Relaxed structures: MnFeNi6

In MnFeNi6, one Ni atom in 24 (next to 2 Fe, 2 Mn and 8 Ni) was replaced by Co or Pd. All runs used one cell of 32 atoms, in which the atoms and the lattice relaxed.

MnFeNi6 (P4/mmm), spin-polarized, relaxed in r2SCAN:
{"group": "P4/mmm", "cell": {"a": 3.532, "c": 7.058}, "sites": [["Fe", "1b", 0, 0, 0.5], ["Mn", "1a", 0, 0, 0], ["Ni", "1c", 0.5, 0.5, 0], ["Ni", "1d", 0.5, 0.5, 0.5], ["Ni", "4i", 0, 0.5, 0.255]]}

Co substituting for Ni (next to 2 Fe, 2 Mn and 8 Ni) in MnFeNi6 (P4/mmm), 1 in 24, spin-polarized, relaxed in PBEsol:
32
Lattice="0 6.9898 0 -7.0165 0 0 3.5082 3.4949 6.9917" pbc="T T T"
Mn 0 0.005 0.006
Mn 0 3.49 0.006
Ni -5.261 5.242 0.001
Ni -1.755 5.242 0.001
Ni -3.508 1.747 1.771
Co 0 1.747 1.795
Ni -5.262 3.496 1.773
Ni -1.755 3.496 1.773
Ni -3.508 5.242 1.772
Ni 0 5.242 1.774
Ni -5.262 6.989 1.773
Ni -1.755 6.989 1.773
Fe -3.508 3.496 3.496
Fe 0 3.48 3.483
Ni -5.262 5.242 3.492
Ni -1.754 5.242 3.492
Fe -3.508 6.989 3.496
Fe 0 7.004 3.483
Ni -5.254 8.737 3.5
Ni -1.762 8.737 3.5
Ni -1.755 3.495 5.218
Ni 1.755 3.495 5.218
Ni -3.508 5.242 5.216
Ni 0 5.242 5.213
Ni -1.755 6.989 5.218
Ni 1.755 6.989 5.218
Ni -3.508 8.737 5.227
Ni 0 8.737 5.218
Mn 0 3.498 6.988
Ni -1.759 5.242 6.991
Ni 1.759 5.242 6.991
Mn 0 6.986 6.988

Co substituting for Ni (next to 2 Fe, 2 Mn and 8 Ni) in MnFeNi6 (P4/mmm), 1 in 24, spin-polarized, relaxed in r2SCAN:
32
Lattice="0 7.0582 0 -7.0755 0 0 3.5378 3.5291 7.0556" pbc="T T T"
Mn 0 0.003 0.005
Mn 0 3.526 0.005
Ni -5.305 5.294 0.001
Ni -1.77 5.294 0.001
Ni -3.538 1.765 1.793
Co 0 1.765 1.82
Ni -5.299 3.532 1.798
Ni -1.777 3.532 1.798
Ni -3.538 5.294 1.796
Ni 0 5.294 1.799
Ni -5.299 7.055 1.798
Ni -1.777 7.055 1.798
Fe -3.538 3.533 3.533
Fe 0 3.519 3.516
Ni -5.305 5.294 3.527
Ni -1.771 5.294 3.527
Fe -3.538 7.054 3.533
Fe 0 7.069 3.516
Ni -5.291 8.823 3.533
Ni -1.785 8.823 3.533
Ni 0 5.294 5.246
Ni 0 8.823 5.249
Ni -1.77 3.529 5.257
Ni 1.77 3.529 5.257
Ni -3.538 5.294 5.262
Ni -1.77 7.058 5.257
Ni 1.77 7.058 5.257
Ni -3.538 8.823 5.269
Mn 0 3.528 7.048
Mn 0 7.059 7.048
Ni -1.767 5.294 7.053
Ni 1.767 5.294 7.053

Pd substituting for Ni (next to 2 Fe, 2 Mn and 8 Ni) in MnFeNi6 (P4/mmm), 1 in 24, spin-polarized, relaxed in PBEsol:
32
Lattice="0 7.0386 0 -7.029 0 0 3.5145 3.5193 7.0375" pbc="T T T"
Ni -3.514 1.76 1.783
Pd 0 1.76 1.776
Ni -5.239 3.548 1.788
Ni -1.79 3.548 1.788
Ni -3.514 5.279 1.79
Ni 0 5.279 1.79
Ni -5.239 7.01 1.788
Ni -1.79 7.01 1.788
Fe -3.514 3.523 3.524
Ni -5.266 5.279 3.527
Ni -1.763 5.279 3.527
Fe -3.514 7.035 3.524
Ni -5.238 8.798 3.543
Ni -1.791 8.798 3.543
Fe 0 3.56 3.553
Fe 0 6.998 3.553
Ni 0 8.798 5.239
Ni -1.756 3.519 5.25
Ni 1.756 3.519 5.25
Ni -3.514 5.279 5.257
Ni 0 5.279 5.254
Ni -1.756 7.039 5.25
Ni 1.756 7.039 5.25
Ni -3.514 8.798 5.252
Ni -1.727 5.279 7.01
Ni 1.727 5.279 7.01
Mn 0 7.045 7.033
Mn -3.514 7.077 7.006
Ni -1.747 8.798 7.032
Ni 1.747 8.798 7.032
Mn -3.514 10.52 7.006
Mn 0 10.551 7.033

Pd substituting for Ni (next to 2 Fe, 2 Mn and 8 Ni) in MnFeNi6 (P4/mmm), 1 in 24, spin-polarized, relaxed in r2SCAN:
32
Lattice="0 7.1019 0 -7.092 0 0 3.546 3.551 7.0976" pbc="T T T"
Ni -3.546 1.775 1.806
Pd 0 1.775 1.799
Ni -5.287 3.579 1.812
Ni -1.805 3.579 1.812
Ni -3.546 5.326 1.814
Ni 0 5.326 1.814
Ni -5.287 7.073 1.812
Ni -1.805 7.073 1.812
Fe -3.546 3.555 3.555
Fe 0 3.592 3.584
Ni -5.312 5.326 3.557
Ni -1.78 5.326 3.557
Fe -3.546 7.098 3.555
Fe 0 7.061 3.584
Ni -5.283 8.877 3.572
Ni -1.809 8.877 3.572
Ni -1.772 3.551 5.287
Ni 1.772 3.551 5.287
Ni -3.546 5.326 5.293
Ni 0 5.326 5.294
Ni -1.772 7.102 5.287
Ni 1.772 7.102 5.287
Ni -3.546 8.877 5.286
Ni 0 8.877 5.275
Ni -1.744 5.326 7.07
Ni 1.744 5.326 7.07
Mn -3.546 7.14 7.066
Mn 0 7.11 7.092
Ni -1.763 8.877 7.093
Ni 1.763 8.877 7.093
Mn -3.546 10.615 7.066
Mn 0 10.645 7.092
